Relaxed surfaces of Cs2BaSiO4 (C2/m)

Miller indices refer to the conventional cell with roughly a = 7.9 Å, b = 9.5 Å, c = 8.3 Å, beta = 92.5°. A slab's termination, or an adsorbate's site, needn't be the most stable one. Unless it was free, the lattice is the bulk crystal's, which may come from another functional.

A (11-1) slab (6 Ba, 12 Cs, 24 O and 6 Si atoms), relaxed in LDA:
48
Lattice="6.1306 0 0 -1.3351 10.0324 0 0 0 30.6666" pbc="T T F"
Cs 1.654 2.861 8.33
O 4.938 3.93 8.993
Cs 4.543 0.736 9.166
Ba 0.324 6.098 9.32
O -1.082 8.208 9.433
O 1.604 0.553 9.623
O 2.611 5.061 10.021
Si 4.024 4.238 10.325
Si -0.128 9.194 10.342
O 1.191 8.272 10.72
O 3.702 2.871 11.135
O 4.968 5.273 11.23
Ba 3.476 7.388 11.285
O -1.003 9.516 11.714
Cs 0.589 2.661 11.793
Cs 3.516 0.529 12.577
Cs 0.588 6.301 13.267
Cs 3.595 4.178 13.89
O 3.518 7.5 13.856
Ba -0.727 9.446 14.259
O 5.346 1.588 14.464
O 0.498 3.953 14.578
O 1.446 8.563 15.249
Si 0.269 2.538 15.316
O 1.67 1.67 15.417
Si 2.847 7.695 15.35
O 2.618 6.279 16.088
O 3.901 8.644 16.203
Ba 3.843 0.786 16.408
O 5.728 2.733 16.811
Cs -0.48 6.055 16.777
Cs 2.527 3.931 17.4
Cs -0.4 9.703 18.09
Cs 2.527 7.571 18.873
O 4.118 0.717 18.952
Ba -0.361 2.845 19.382
O 4.278 4.959 19.436
O -0.586 7.362 19.531
O 1.925 1.961 19.946
Si 3.244 1.038 20.324
Si 5.222 5.994 20.342
O 0.505 5.172 20.645
O 1.512 9.679 21.043
O 4.198 2.025 21.234
Ba 2.792 4.134 21.347
Cs 4.704 9.497 21.501
O 4.308 6.302 21.674
Cs 1.462 7.372 22.336

A (001) slab (4 Ba, 8 Cs, 16 O and 4 Si atoms), relaxed in LDA with the first 14 atoms held:
32
Lattice="6.1306 0 0 -1.005 6.0477 0 0 0 32.949" pbc="T T F"
O 2.372 0.704 13.663
O 0.306 2.455 13.663
O 5.026 5.93 14.078
Cs 3.177 3.749 14.296
Si 0.951 1.122 14.391
O 1.137 1.342 15.978
Cs 4.232 0.939 16.475
Cs 0.233 4.329 16.475
O 3.328 3.927 16.971
Si 3.515 4.147 18.558
Cs 1.288 1.52 18.653
O 4.565 5.387 18.871
O 4.16 2.814 19.286
O 2.094 4.565 19.286
Cs 0.128 4.46 8.364
O 3.519 3.927 8.837
Cs 2.052 1.664 9.963
Si 3.634 4.553 10.319
O 4.818 5.712 10.47
O 2.205 5.217 10.808
O 4.088 3.375 11.396
Ba 4.513 1.06 12.343
Ba 0.233 4.606 12.331
Ba 4.232 0.662 20.618
Ba -0.047 4.208 20.606
O 0.378 1.894 21.553
O 2.26 0.052 22.142
O 4.773 5.605 22.479
Si 0.832 0.715 22.63
Cs 2.414 3.605 22.986
O 0.946 1.342 24.112
Cs 4.337 0.808 24.585

A (111) slab (6 Ba, 12 Cs, 24 O and 6 Si atoms), relaxed in LDA:
48
Lattice="6.1306 0 0 0.6749 10.4914 0 0 0 29.7935" pbc="T T F"
Cs 3.34 6.999 8.103
Cs 1.625 3.649 8.82
O 0.705 0.987 8.888
O 0.713 7.212 9.121
Ba 5.828 9.561 9.143
O 5.091 5.101 9.244
O 3.432 9.896 9.804
Si 5.88 6.247 10.067
Si 1.605 0.524 10.171
O 4.832 7.28 10.825
O 2.203 1.799 10.989
Cs 5.15 2.704 11.098
O 1.176 10.183 11.114
O 0.736 5.607 11.224
Ba 2.292 7.829 11.386
Cs 4.865 9.856 12.559
Cs 2.39 4.055 12.946
Ba 5.541 6.281 13.373
O 0.968 8.378 13.623
Cs 1.192 0.79 13.721
O 3.175 6.979 13.82
O 4.173 1.653 14.082
O 5.683 3.889 14.236
Si 2.008 7.721 14.723
Si 4.797 2.771 15.071
O 1.122 6.603 15.558
O 2.633 8.838 15.712
O 3.631 3.513 15.973
Cs 5.614 9.701 16.072
O 5.837 2.113 16.17
Ba 1.264 4.211 16.421
Cs 4.415 6.436 16.848
Cs 1.941 0.636 17.235
Ba 4.514 2.662 18.407
O 6.069 4.885 18.569
O 5.63 0.309 18.679
Cs 1.655 7.788 18.696
O 4.602 8.692 18.804
O 1.974 3.211 18.968
Si 5.2 9.968 19.622
Si 0.926 4.244 19.726
O 3.373 0.596 19.99
O 1.714 5.39 20.55
Ba 0.977 0.93 20.65
O 6.092 3.279 20.672
O 6.101 9.505 20.906
Cs 5.18 6.843 20.973
Cs 3.465 3.493 21.691

A (110) slab (4 Ba, 8 Cs, 16 O and 4 Si atoms), relaxed in LDA with the first 14 atoms held:
32
Lattice="6.1306 0 0 -0.3301 8.2937 0 0 0 27.8398" pbc="T T F"
O 3.377 5.718 11.86
Ba 5.508 4.373 12.137
Cs 5.568 0.222 12.227
Si 1.956 6.426 12.311
O 2.142 8 12.606
Cs 2.623 2.371 12.909
O 1.311 5.636 13.609
O 5.495 2.942 14.231
Cs 4.182 6.207 14.931
O 4.663 0.577 15.234
Si 4.85 2.152 15.529
Cs 1.568 0.062 15.613
Ba 1.297 4.205 15.702
O 3.429 2.859 15.98
O -0.019 3.744 8.665
Cs 5.244 6.533 8.885
O 5.676 0.963 9.096
Si 5.693 2.489 9.62
Cs 2.514 0.499 9.691
Ba 2.254 4.302 9.704
O 4.251 2.827 10.384
O 0.758 2.601 10.812
O 0.948 6.156 11.009
O 5.857 2.421 16.83
O -0.083 5.977 17.028
O 2.555 5.751 17.456
Ba 4.551 4.276 18.136
Cs 4.291 8.078 18.149
Si 1.113 6.089 18.22
O 1.129 7.615 18.744
Cs 1.562 2.045 18.955
O 0.693 4.833 19.174
